Relaxed structures from a DFT study of Cu on Ga's site at the Ga core of the 30° Shockley partial in GaAs (F-43m)

They can include metastable forms and reference structures, such as a clean host or a free molecule. Learned potentials proposed many of the starting structures, and made any amorphous part.

The defect in the perfect supercell (As288CuGa287, charge -2), relaxed in r2SCAN:
576
Lattice="20.8284 -19.6372 0 20.8284 19.6372 0 0 0 16.0337" pbc="T T T"
As 20.824 -17.187 0
Ga 23.137 -16.367 0
As 16.198 -13.909 0.001
As 23.14 -13.913 0
Ga 18.512 -13.092 0
Ga 25.455 -13.091 -0.001
As 11.57 -10.635 0
As 18.512 -10.637 0.001
As 25.455 -10.639 0.001
Ga 13.884 -9.818 0
Ga 20.828 -9.82 0
As 13.885 -7.362 0
As 20.827 -7.365 0.001
As 27.77 -7.365 0.004
Ga 23.145 -6.55 0
Ga 9.254 -6.543 0
Ga 16.2 -6.545 0
As 9.255 -4.088 0
As 16.201 -4.09 0
As 23.148 -4.095 0
Ga 4.62 -3.274 0
Ga 11.57 -3.268 0
Ga 18.517 -3.274 0
As 4.625 -0.819 0
As 11.571 -0.814 0
As 18.517 -0.819 0
As 25.464 -0.825 0
As 32.398 -0.819 0.004
Ga 6.939 0.004 0
Ga 13.886 0.007 0
Ga 20.834 -0.002 0
Ga 41.644 -0.008 0
As 27.775 2.449 0
As 6.943 2.457 0
As 13.886 2.46 -0.001
As 20.831 2.452 -0.001
As 34.713 2.455 0.001
Ga 9.257 3.284 0
Ga 16.201 3.282 -0.001
Ga 23.147 3.27 0
Ga 30.089 3.271 0
Ga 37.025 3.271 -0.001
As 23.144 5.725 -0.001
As 30.085 5.728 0
Ga 25.457 6.544 0
Ga 32.399 6.545 0
Ga 18.511 6.553 0
As 25.456 8.999 -0.001
Ga 20.819 9.818 0
Ga 27.769 9.819 0
Ga 13.896 9.889 0.014
As 27.77 12.274 0
Ga 16.134 13.056 0.013
Ga 23.132 13.088 -0.001
As 23.137 15.544 -0.001
Ga 19.665 -16.369 2.004
As 19.668 -13.913 2.005
As 26.616 -13.908 2.004
Ga 15.041 -13.092 2.005
Ga 21.983 -13.094 2.004
As 15.041 -10.636 2.005
As 21.983 -10.639 2.005
As 28.935 -10.631 2
Ga 10.412 -9.817 2.004
Ga 17.356 -9.819 2.005
Ga 24.3 -9.82 2.004
As 10.413 -7.362 2.004
As 17.356 -7.364 2.005
As 24.297 -7.366 2.007
As 31.257 -7.355 1.984
Ga 26.617 -6.554 2
Ga 33.605 -6.582 1.953
Ga 12.727 -6.543 2.004
Ga 19.672 -6.548 2.005
As 5.783 -4.09 2.004
As 12.728 -4.088 2.004
As 19.674 -4.093 2.004
As 26.624 -4.097 2.003
As 33.551 -4.11 1.984
Ga 8.096 -3.27 2.004
Ga 15.043 -3.27 2.004
Ga 21.992 -3.277 2.004
Ga 28.951 -3.291 1.986
Ga 35.859 -3.295 1.988
As 1.153 -0.822 2.004
As 8.099 -0.816 2.004
As 15.043 -0.816 2.004
As 21.99 -0.822 2.004
As 28.935 -0.828 2.003
As 35.866 -0.83 1.999
Ga 3.465 -0.001 2.004
Ga 10.413 0.006 2.004
Ga 17.36 0.002 2.003
Ga 24.308 -0.006 2.003
Ga 31.249 -0.002 2
Ga 38.175 -0.011 2.001
As 38.181 2.449 2.004
As 3.47 2.454 2.004
As 10.415 2.459 2.004
As 17.359 2.454 2.003
As 24.304 2.45 2.004
As 31.241 2.456 2.007
Ga 5.784 3.277 2.004
Ga 12.73 3.284 2.003
Ga 19.674 3.273 2.004
Ga 26.619 3.268 2.004
Ga 33.556 3.27 2.004
As 12.73 5.734 2
As 19.672 5.726 2.003
As 26.616 5.724 2.004
As 33.555 5.728 2.005
Ga 21.985 6.545 2.004
Ga 28.928 6.545 2.005
Ga 8.104 6.556 2.001
Ga 15.048 6.552 2.008
As 15.045 8.994 2.003
As 21.985 8.999 2.003
As 28.928 9.001 2.004
Ga 10.429 9.834 1.988
Ga 17.352 9.82 2.009
Ga 24.297 9.817 2.004
As 17.362 12.271 2.002
As 24.298 12.272 2.003
Ga 19.665 13.083 2.008
Ga 26.61 13.092 2.003
As 19.664 15.541 2
Ga 21.974 16.359 2.003
As 20.825 -17.186 4.008
Ga 23.139 -16.366 4.008
As 16.197 -13.913 4.009
As 23.142 -13.911 4.008
Ga 18.511 -13.094 4.009
Ga 25.458 -13.089 4.008
As 11.569 -10.636 4.009
As 18.512 -10.638 4.009
As 25.46 -10.636 4.008
Ga 13.883 -9.818 4.009
Ga 20.827 -9.821 4.009
Ga 27.78 -9.817 4.004
As 13.883 -7.362 4.008
As 20.826 -7.366 4.01
As 27.779 -7.364 4.006
Ga 30.107 -6.557 3.99
Ga 9.255 -6.543 4.008
Ga 16.198 -6.545 4.008
Ga 23.144 -6.55 4.01
As 9.256 -4.088 4.008
As 16.2 -4.09 4.008
As 23.148 -4.094 4.009
As 30.093 -4.099 4.004
As 37.022 -4.1 4.003
Ga 4.623 -3.273 4.008
Ga 11.57 -3.269 4.008
Ga 18.517 -3.274 4.008
Ga 25.469 -3.281 4.006
Ga 32.416 -3.292 3.99
As 4.626 -0.818 4.008
As 11.571 -0.815 4.008
As 18.517 -0.821 4.007
As 25.462 -0.824 4.009
As 32.4 -0.829 4.006
As 39.337 -0.825 4.007
Ga 6.94 0.004 4.008
Ga 13.886 0.005 4.008
Ga 20.833 -0.003 4.008
Ga 27.781 -0.01 4.006
Ga 34.713 -0.012 4.004
As 27.774 2.449 4.009
As 34.712 2.448 4.008
As 6.943 2.457 4.008
As 13.887 2.457 4.008
As 20.832 2.451 4.007
Ga 9.258 3.281 4.008
Ga 16.204 3.272 4.01
Ga 23.147 3.269 4.008
Ga 30.088 3.271 4.01
Ga 37.024 3.267 4.008
As 9.26 5.733 4.007
As 16.204 5.721 4.01
As 23.145 5.724 4.007
As 30.084 5.729 4.01
Ga 18.516 6.545 4.01
Ga 25.458 6.543 4.008
Ga 32.398 6.545 4.009
Ga 11.578 6.557 4.006
As 11.576 9.007 4.003
As 18.518 8.996 4.009
As 25.458 8.999 4.007
Ga 13.897 9.822 4.005
Ga 20.828 9.816 4.01
Ga 27.77 9.82 4.008
As 13.885 12.272 4.007
As 20.834 12.27 4.01
As 27.771 12.275 4.007
Ga 16.199 13.077 4.005
Ga 23.142 13.088 4.01
As 23.14 15.544 4.008
Ga 18.503 16.352 4.006
Ga 20.82 19.631 4.008
Ga 19.666 -16.369 6.013
As 19.669 -13.912 6.013
As 26.616 -13.907 6.013
Ga 15.04 -13.094 6.013
Ga 21.984 -13.093 6.013
As 15.04 -10.638 6.013
As 21.986 -10.638 6.013
As 28.934 -10.633 6.013
Ga 10.412 -9.817 6.013
Ga 17.354 -9.82 6.013
Ga 24.304 -9.82 6.013
As 10.413 -7.362 6.013
As 17.353 -7.364 6.013
As 24.304 -7.365 6.013
As 31.247 -7.362 6.013
Ga 26.627 -6.552 6.013
Ga 33.571 -6.558 6.013
Ga 12.726 -6.543 6.013
Ga 19.669 -6.548 6.013
As 5.784 -4.09 6.013
As 12.728 -4.089 6.013
As 19.673 -4.093 6.013
As 26.622 -4.096 6.013
As 33.555 -4.099 6.013
Ga 8.097 -3.269 6.013
Ga 15.043 -3.27 6.013
Ga 21.991 -3.277 6.013
Ga 28.945 -3.286 6.013
Ga 35.87 -3.289 6.013
As 1.153 -0.821 6.013
As 8.099 -0.815 6.013
As 15.044 -0.817 6.013
As 21.989 -0.821 6.013
As 28.933 -0.827 6.013
As 35.867 -0.828 6.013
Ga 3.466 -0.001 6.013
Ga 10.414 0.006 6.013
Ga 17.361 -0.003 6.013
Ga 24.307 -0.006 6.013
Ga 31.251 -0.013 6.013
Ga 38.179 -0.01 6.013
As 17.362 2.448 6.013
As 31.242 2.448 6.013
As 38.182 2.449 6.013
As 3.47 2.454 6.013
As 10.415 2.459 6.013
As 24.303 2.451 6.013
Ga 5.785 3.277 6.013
Ga 12.731 3.281 6.013
Ga 19.675 3.27 6.013
Ga 26.618 3.268 6.013
Ga 33.556 3.266 6.013
As 12.731 5.731 6.013
As 19.676 5.722 6.013
As 26.615 5.725 6.013
As 33.555 5.725 6.013
Ga 15.049 6.547 6.013
Ga 21.988 6.543 6.013
Ga 28.927 6.547 6.013
Ga 8.105 6.553 6.013
As 15.046 8.996 6.013
As 21.99 8.997 6.013
As 28.927 9.003 6.013
Ga 10.427 9.823 6.013
Ga 17.359 9.816 6.013
Ga 24.301 9.817 6.013
As 17.36 12.27 6.013
As 24.305 12.272 6.013
Ga 19.67 13.084 6.013
Ga 26.614 13.092 6.013
As 19.667 15.541 6.013
Ga 21.978 16.359 6.013
As 20.825 -17.186 8.017
Ga 23.139 -16.366 8.017
As 16.197 -13.913 8.017
As 23.142 -13.911 8.017
Ga 18.511 -13.094 8.017
Ga 25.458 -13.089 8.018
As 11.569 -10.636 8.017
As 18.512 -10.638 8.016
As 25.46 -10.636 8.017
Ga 13.883 -9.818 8.017
Ga 20.827 -9.821 8.016
Ga 27.78 -9.817 8.022
As 13.883 -7.362 8.017
As 20.826 -7.366 8.015
As 27.779 -7.364 8.02
Ga 30.107 -6.557 8.035
Ga 9.255 -6.543 8.018
Ga 16.198 -6.545 8.017
Ga 23.144 -6.55 8.015
As 9.256 -4.088 8.017
As 16.2 -4.09 8.017
As 23.148 -4.094 8.017
As 30.093 -4.098 8.021
As 37.022 -4.1 8.023
Ga 4.623 -3.273 8.017
Ga 11.57 -3.269 8.017
Ga 18.517 -3.274 8.018
Ga 25.469 -3.281 8.02
Ga 32.416 -3.292 8.035
As 4.626 -0.818 8.017
As 11.571 -0.815 8.017
As 18.517 -0.821 8.018
As 25.462 -0.824 8.017
As 32.4 -0.829 8.02
As 39.337 -0.825 8.018
Ga 6.94 0.004 8.017
Ga 13.886 0.005 8.017
Ga 20.833 -0.003 8.018
Ga 27.781 -0.01 8.02
Ga 34.713 -0.012 8.022
As 27.774 2.449 8.017
As 34.712 2.448 8.017
As 6.943 2.457 8.017
As 13.887 2.457 8.018
As 20.832 2.451 8.018
Ga 9.258 3.281 8.018
Ga 16.204 3.272 8.015
Ga 23.147 3.269 8.018
Ga 30.088 3.271 8.015
Ga 37.024 3.267 8.018
As 9.26 5.733 8.019
As 16.204 5.721 8.016
As 23.145 5.724 8.018
As 30.084 5.729 8.015
Ga 18.516 6.545 8.016
Ga 25.458 6.543 8.017
Ga 32.398 6.545 8.016
Ga 11.578 6.557 8.02
As 11.576 9.007 8.023
As 18.518 8.996 8.017
As 25.458 8.999 8.018
Ga 13.897 9.822 8.02
Ga 20.828 9.816 8.016
Ga 27.77 9.82 8.018
As 13.885 12.272 8.019
As 20.834 12.27 8.015
As 27.771 12.275 8.018
Ga 16.199 13.077 8.02
Ga 23.142 13.088 8.015
As 23.14 15.544 8.018
Ga 18.503 16.352 8.019
Ga 20.82 19.631 8.018
Ga 19.665 -16.369 10.022
As 19.668 -13.913 10.021
As 26.616 -13.908 10.022
Ga 15.041 -13.092 10.021
Ga 21.983 -13.094 10.021
As 15.041 -10.636 10.021
As 21.984 -10.639 10.02
As 28.935 -10.631 10.026
Ga 10.412 -9.817 10.021
Ga 17.356 -9.819 10.021
Ga 24.3 -9.82 10.022
As 10.413 -7.362 10.022
As 17.356 -7.364 10.021
As 24.297 -7.366 10.018
As 31.257 -7.355 10.042
Ga 26.617 -6.554 10.025
Ga 12.727 -6.543 10.021
Ga 19.672 -6.548 10.021
As 5.783 -4.09 10.022
As 12.728 -4.088 10.021
As 19.674 -4.093 10.021
As 26.624 -4.097 10.022
As 33.551 -4.11 10.041
Ga 8.096 -3.27 10.021
Ga 15.043 -3.27 10.021
Ga 21.992 -3.277 10.022
Ga 28.951 -3.29 10.04
Ga 35.86 -3.295 10.038
As 1.153 -0.821 10.022
As 8.099 -0.816 10.021
As 15.043 -0.816 10.022
As 21.99 -0.822 10.022
As 28.935 -0.828 10.022
As 35.866 -0.83 10.026
Ga 3.465 -0.001 10.021
Ga 10.413 0.007 10.021
Ga 17.36 0.002 10.022
Ga 24.308 -0.006 10.023
Ga 31.249 -0.002 10.025
Ga 38.175 -0.01 10.025
As 38.181 2.449 10.022
As 3.47 2.454 10.021
As 10.415 2.459 10.022
As 17.359 2.454 10.023
As 24.304 2.45 10.022
As 31.241 2.456 10.018
Ga 5.784 3.277 10.022
Ga 12.729 3.285 10.022
Ga 19.674 3.273 10.022
Ga 26.619 3.268 10.022
Ga 33.556 3.271 10.021
As 12.73 5.734 10.025
As 19.672 5.726 10.023
As 26.616 5.724 10.021
As 33.555 5.728 10.02
Ga 21.985 6.545 10.022
Ga 28.928 6.545 10.021
Ga 8.104 6.556 10.025
Ga 15.048 6.552 10.017
As 15.045 8.994 10.023
As 21.985 8.999 10.023
As 28.928 9.001 10.021
Ga 10.429 9.834 10.038
Ga 17.352 9.82 10.017
Ga 24.297 9.817 10.022
As 17.362 12.271 10.023
As 24.298 12.272 10.023
Ga 19.665 13.083 10.017
Ga 26.61 13.092 10.022
As 19.664 15.541 10.025
Ga 21.974 16.359 10.022
Ga 33.605 -6.582 10.072
As 20.824 -17.187 12.025
Ga 23.137 -16.367 12.025
As 16.198 -13.909 12.025
As 23.14 -13.913 12.025
Ga 18.512 -13.092 12.025
Ga 25.455 -13.091 12.026
As 11.57 -10.635 12.025
As 18.513 -10.637 12.025
As 25.455 -10.639 12.024
Ga 13.884 -9.818 12.025
Ga 20.828 -9.82 12.025
Ga 27.772 -9.815 12.032
As 13.885 -7.362 12.025
As 20.827 -7.365 12.025
As 27.771 -7.365 12.022
Ga 23.145 -6.55 12.025
Ga 9.255 -6.543 12.026
Ga 16.2 -6.545 12.025
As 9.255 -4.088 12.026
As 16.201 -4.09 12.025
As 23.148 -4.094 12.025
As 30.109 -4.11 12.031
As 37.011 -4.11 12.041
Ga 4.62 -3.274 12.026
Ga 11.57 -3.268 12.025
Ga 18.517 -3.274 12.026
Ga 25.47 -3.283 12.028
As 4.625 -0.819 12.026
As 11.571 -0.814 12.026
As 18.517 -0.819 12.026
As 25.464 -0.825 12.026
As 32.398 -0.819 12.021
As 39.335 -0.827 12.027
Ga 6.939 0.004 12.025
Ga 13.886 0.007 12.026
Ga 20.834 -0.002 12.026
Ga 27.784 -0.01 12.028
Ga 34.709 -0.005 12.032
Ga 41.644 -0.008 12.025
As 27.775 2.449 12.025
As 6.942 2.457 12.026
As 13.886 2.46 12.026
As 20.831 2.452 12.026
As 34.713 2.455 12.024
Ga 9.257 3.284 12.026
Ga 16.201 3.282 12.027
Ga 23.146 3.27 12.026
Ga 30.089 3.271 12.025
Ga 37.025 3.271 12.026
As 9.261 5.734 12.028
As 16.198 5.731 12.028
As 23.144 5.725 12.026
As 30.085 5.728 12.025
Ga 25.457 6.544 12.026
Ga 32.399 6.546 12.025
Ga 11.575 6.578 12.028
Ga 18.51 6.553 12.025
As 11.582 9.02 12.041
As 18.508 9.003 12.028
As 25.456 8.999 12.026
Ga 20.819 9.819 12.025
Ga 27.769 9.819 12.026
Ga 13.896 9.889 12.012
As 20.822 12.272 12.028
As 27.77 12.274 12.026
Ga 16.134 13.056 12.012
Ga 23.132 13.088 12.026
As 23.137 15.544 12.026
Ga 18.483 16.348 12.028
Ga 30.11 -6.581 12.087
Ga 32.439 -3.286 12.087
As 13.838 12.305 12.112
Ga 19.667 -16.365 14.03
As 19.67 -13.909 14.03
As 26.61 -13.914 14.03
Ga 15.041 -13.092 14.03
Ga 21.984 -13.092 14.03
As 15.041 -10.636 14.03
As 21.984 -10.638 14.03
As 28.929 -10.641 14.03
Ga 10.413 -9.817 14.03
Ga 17.356 -9.819 14.03
Ga 24.301 -9.82 14.03
Ga 31.229 -9.748 14.03
As 10.413 -7.362 14.03
As 17.356 -7.363 14.03
As 24.299 -7.366 14.03
As 31.339 -7.332 14.03
Ga 26.621 -6.557 14.03
Ga 12.727 -6.543 14.03
Ga 19.672 -6.547 14.03
Cu 33.556 -6.547 14.029
As 33.556 -4.195 14.03
As 5.783 -4.09 14.03
As 12.728 -4.088 14.03
As 19.674 -4.093 14.03
As 26.626 -4.098 14.03
Ga 8.096 -3.269 14.03
Ga 15.043 -3.269 14.03
Ga 21.992 -3.277 14.03
Ga 28.955 -3.293 14.03
Ga 35.798 -3.286 14.029
As 1.15 -0.824 14.03
As 8.099 -0.815 14.03
As 15.043 -0.816 14.03
As 21.991 -0.822 14.03
As 28.938 -0.829 14.03
As 35.873 -0.82 14.03
Ga 3.462 -0.004 14.03
Ga 10.413 0.008 14.03
Ga 17.36 0.003 14.03
Ga 24.309 -0.006 14.03
Ga 31.254 -0.004 14.03
Ga 38.175 -0.002 14.03
As 3.466 2.45 14.03
As 10.415 2.46 14.03
As 17.358 2.455 14.03
As 24.304 2.45 14.03
As 31.242 2.455 14.03
As 38.185 2.456 14.03
Ga 5.78 3.272 14.03
Ga 12.729 3.289 14.03
Ga 19.673 3.275 14.03
Ga 26.619 3.268 14.03
Ga 33.557 3.271 14.03
As 12.729 5.738 14.03
As 19.67 5.728 14.03
As 26.615 5.725 14.03
As 33.556 5.728 14.03
Ga 21.983 6.546 14.03
Ga 28.928 6.545 14.03
Ga 8.095 6.553 14.03
Ga 15.041 6.576 14.03
As 15.026 9.018 14.03
As 21.983 9 14.03
As 28.928 9.001 14.03
Ga 17.336 9.832 14.03
Ga 24.295 9.817 14.03
As 17.332 12.28 14.029
As 24.297 12.272 14.03
Ga 19.64 13.081 14.03
Ga 26.609 13.092 14.03
As 19.659 15.539 14.03
Ga 21.968 16.356 14.03
As 13.838 12.305 15.947
Ga 27.772 -9.815 16.027
Ga 30.109 -6.581 15.972
As 30.109 -4.11 16.029
As 37.01 -4.11 16.018
Ga 25.47 -3.283 16.031
Ga 32.439 -3.286 15.972
As 39.335 -0.827 16.032
Ga 27.784 -0.01 16.031
Ga 34.709 -0.005 16.027
As 9.261 5.734 16.032
As 16.198 5.731 16.031
Ga 11.575 6.577 16.031
As 11.582 9.02 16.019
As 18.508 9.003 16.031
As 20.822 12.272 16.031
Ga 18.483 16.348 16.031
